Relaxed crystal structures

FeCo6Ge3 (P21/m), relaxed in r2SCAN:
{"group": "P2_1/m", "cell": {"a": 7.001, "b": 4.075, "c": 8.632, "beta": 107.9}, "sites": [["Fe", "2e", 0.0521, 0.25, 0.4022], ["Co", "2e", 0.1435, 0.25, 0.7021], ["Co", "2e", 0.3486, 0.25, 0.304], ["Co", "2e", 0.5474, 0.25, 0.9042], ["Co", "2e", 0.7534, 0.25, 0.4981], ["Co", "2e", 0.8452, 0.25, 0.7969], ["Co", "2e", 0.9506, 0.25, 0.104], ["Ge", "2e", 0.2354, 0.25, 0.0063], ["Ge", "2e", 0.4548, 0.25, 0.6059], ["Ge", "2e", 0.6569, 0.25, 0.2009]]}

ErFe4Ge2 (Pnnm), relaxed in r2SCAN:
{"group": "Pnnm", "cell": {"a": 6.663, "b": 7.686, "c": 4.054}, "sites": [["Er", "2a", 0, 0, 0], ["Fe", "4g", 0.1419, 0.3768, 0], ["Fe", "4g", 0.44, 0.1468, 0], ["Ge", "4g", 0.2528, 0.6843, 0]]}

VFe6Ge (P4/mmm), relaxed in r2SCAN:
{"group": "P4/mmm", "cell": {"a": 4.087, "c": 5.755}, "sites": [["V", "1a", 0, 0, 0], ["Fe", "1b", 0, 0, 0.5], ["Fe", "1c", 0.5, 0.5, 0], ["Fe", "4i", 0, 0.5, 0.2465], ["Ge", "1d", 0.5, 0.5, 0.5]]}

Fe6CoGe (P4/mmm), relaxed in r2SCAN:
{"group": "P4/mmm", "cell": {"a": 4.067, "c": 5.741}, "sites": [["Co", "1a", 0, 0, 0], ["Fe", "1b", 0, 0, 0.5], ["Fe", "1c", 0.5, 0.5, 0], ["Fe", "4i", 0, 0.5, 0.2404], ["Ge", "1d", 0.5, 0.5, 0.5]]}
